Relaxed surfaces of GaGeO3 (P-31m)

Miller indices refer to the conventional cell with roughly a = 5.0 Å, c = 5.9 Å. A slab's termination, or an adsorbate's site, needn't be the most stable one. Unless it was free, the lattice is the bulk crystal's, which may come from another functional.

A (10-10) slab with H added as an adsorbate (4 Ga, 4 Ge, 1 H and 12 O atoms, net moment 1 μB), relaxed in r2SCAN with the first 10 atoms held:
21
Lattice="4.9562 0 0 0 5.8439 0 0 0 21.1326" pbc="T T F"
O 1.422 1.14 5.657
O 3.535 4.704 5.657
Ga 0 0 5.954
Ge 2.332 1.708 7.072
Ge 2.624 4.136 7.072
O 4.029 1.1 7.185
O 0.927 4.744 7.185
O 1.583 1.107 8.6
O 3.373 4.737 8.6
Ga 0 0 8.674
Ga 2.477 0.003 10.019
O 4.107 1.081 10.028
O 0.852 4.762 10.031
Ge 4.911 4.087 11.417
O 1.704 1.11 11.476
Ge 0.011 1.7 11.475
O 3.26 4.754 11.492
Ga 2.598 0.135 12.936
O 4.249 1.096 12.948
O 0.735 4.677 12.936
H 0.193 5.448 13.235

A (10-10) slab (4 Ga, 4 Ge and 12 O atoms), relaxed in r2SCAN with the first 10 atoms held:
20
Lattice="4.9562 0 0 0 5.8439 0 0 0 21.1326" pbc="T T F"
O 1.422 1.14 5.657
O 3.535 4.704 5.657
Ga 0 0 5.954
Ge 2.332 1.708 7.072
Ge 2.624 4.136 7.072
O 4.029 1.1 7.185
O 0.927 4.744 7.185
O 1.583 1.107 8.6
O 3.373 4.737 8.6
Ga 0 0 8.674
Ga 2.478 0 9.958
O 4.061 1.108 10.032
O 0.895 4.737 10.033
O 1.551 1.101 11.447
O 3.405 4.744 11.448
Ge 4.81 1.709 11.56
Ge 0.146 4.136 11.562
Ga 2.477 0.001 12.679
O 3.901 1.139 12.975
O 1.057 4.704 12.976
